Relaxed structures: BaYCu2Ge2

One point defect at a time was put into BaYCu2Ge2: Ge vacancy; Ba vacancy; O interstitial. The perfect cell has 24 atoms. Its lattice was held, and the atoms relaxed.

A neutral Ge vacancy in BaYCu2Ge2 (P-3m1), 24-atom cell, relaxed in r2SCAN (VASP):
{"group": "P3m1", "cell": {"a": 8.703, "c": 8.117}, "sites": [["Ba", "1c", "2/3", "1/3", 0.9992], ["Ba", "3d", 0.1661, 0.3322, 0.9969], ["Cu", "1a", 0, 0, 0.2976], ["Cu", "1b", "1/3", "2/3", 0.7007], ["Cu", "3d", 0.332, 0.166, 0.6946], ["Cu", "3d", 0.5112, 0.0225, 0.3249], ["Ge", "1a", 0, 0, 0.7157], ["Ge", "3d", 0.0062, 0.5031, 0.6932], ["Ge", "3d", 0.33, 0.165, 0.2841], ["Y", "1c", "2/3", "1/3", 0.5116], ["Y", "3d", 0.1628, 0.3256, 0.4983]]}

A neutral Ge vacancy in BaYCu2Ge2 (P-3m1), 24-atom cell, relaxed in PBEsol (VASP):
{"group": "P3m1", "cell": {"a": 8.667, "c": 7.921}, "sites": [["Ba", "1c", "2/3", "1/3", 0.9994], ["Ba", "3d", 0.1649, 0.3298, 0.9966], ["Cu", "1a", 0, 0, 0.3192], ["Cu", "1b", "1/3", "2/3", 0.7083], ["Cu", "3d", 0.3308, 0.1654, 0.6838], ["Cu", "3d", 0.5108, 0.0217, 0.3217], ["Ge", "1a", 0, 0, 0.6959], ["Ge", "3d", 0.0044, 0.5022, 0.6976], ["Ge", "3d", 0.329, 0.1645, 0.2923], ["Y", "1c", "2/3", "1/3", 0.5119], ["Y", "3d", 0.169, 0.3381, 0.4967]]}

A neutral Ba vacancy in BaYCu2Ge2 (P-3m1), 24-atom cell, relaxed in r2SCAN (VASP):
{"group": "P-3m1", "cell": {"a": 8.703, "c": 8.117}, "sites": [["Ba", "3e", 0, 0.5, 0], ["Cu", "2d", "1/3", "2/3", 0.3135], ["Cu", "6i", 0.1667, 0.3334, 0.6801], ["Ge", "2d", "1/3", "2/3", 0.7029], ["Ge", "6i", 0.1657, 0.3315, 0.3056], ["Y", "1b", 0, 0, 0.5], ["Y", "3f", 0, 0.5, 0.5]]}

A neutral Ba vacancy in BaYCu2Ge2 (P-3m1), 24-atom cell, relaxed in PBEsol (VASP):
{"group": "P-3m1", "cell": {"a": 8.667, "c": 7.921}, "sites": [["Ba", "3e", 0, 0.5, 0], ["Cu", "2d", "1/3", "2/3", 0.3158], ["Cu", "6i", 0.1668, 0.3336, 0.6801], ["Ge", "2d", "1/3", "2/3", 0.7], ["Ge", "6i", 0.1656, 0.3311, 0.3056], ["Y", "1b", 0, 0, 0.5], ["Y", "3f", 0, 0.5, 0.5]]}

A neutral O interstitial in BaYCu2Ge2 (P-3m1), 24-atom cell, relaxed in r2SCAN (VASP):
{"group": "P3m1", "cell": {"a": 8.703, "c": 8.117}, "sites": [["Ba", "1b", "1/3", "2/3", 0.0026], ["Ba", "3d", 0.3367, 0.1683, 0.0033], ["Cu", "1a", 0, 0, 0.6717], ["Cu", "1c", "2/3", "1/3", 0.2908], ["Cu", "3d", 0.0011, 0.5006, 0.6785], ["Cu", "3d", 0.1657, 0.3314, 0.3187], ["Ge", "1a", 0, 0, 0.3149], ["Ge", "1c", "2/3", "1/3", 0.7218], ["Ge", "3d", 0.0004, 0.5002, 0.3084], ["Ge", "3d", 0.1666, 0.3331, 0.7044], ["O", "1c", "2/3", "1/3", 0.9567], ["Y", "1b", "1/3", "2/3", 0.5011], ["Y", "3d", 0.3385, 0.1693, 0.5031]]}

A neutral O interstitial in BaYCu2Ge2 (P-3m1), 24-atom cell, relaxed in PBEsol (VASP):
{"group": "P3m1", "cell": {"a": 8.667, "c": 7.921}, "sites": [["Ba", "1b", "1/3", "2/3", 0.0023], ["Ba", "3d", 0.3359, 0.1679, 0.0031], ["Cu", "1a", 0, 0, 0.6703], ["Cu", "1c", "2/3", "1/3", 0.285], ["Cu", "3d", 0.0008, 0.5004, 0.6782], ["Cu", "3d", 0.1658, 0.3316, 0.3195], ["Ge", "1a", 0, 0, 0.3155], ["Ge", "1c", "2/3", "1/3", 0.7239], ["Ge", "3d", 0.001, 0.5005, 0.3095], ["Ge", "3d", 0.1663, 0.3326, 0.7016], ["O", "1c", "2/3", "1/3", 0.9677], ["Y", "1b", "1/3", "2/3", 0.5015], ["Y", "3d", 0.34, 0.17, 0.5023]]}
